Relaxed surfaces of MoC2Zr4N2V (Pmma)

Miller indices refer to the conventional cell with roughly a = 4.6 Å, b = 4.6 Å, c = 12.2 Å. A slab's termination, or an adsorbate's site, needn't be the most stable one. Unless it was free, the lattice is the bulk crystal's, which may come from another functional.

A (001) slab (4 C, 2 Mo, 4 N, 2 V and 8 Zr atoms), relaxed in r2SCAN:
20
Lattice="4.6373 0 0 0 4.6419 0 0 0 24.9292" pbc="T T F"
N 0 1.16 7.515
N 2.319 3.481 7.518
Zr 2.319 1.16 7.645
Zr 0 3.481 7.63
C 2.319 1.16 9.801
C 0 3.481 9.755
Zr 0 1.16 9.862
Zr 2.319 3.481 9.878
V 2.319 1.16 11.903
Mo 0 3.481 11.875
V 2.319 3.481 13.026
Mo 0 1.16 13.054
Zr 2.319 1.16 15.051
Zr 0 3.481 15.068
C 2.319 3.481 15.129
C 0 1.16 15.174
Zr 0 1.16 17.299
Zr 2.319 3.481 17.284
N 2.319 1.16 17.411
N 0 3.481 17.415
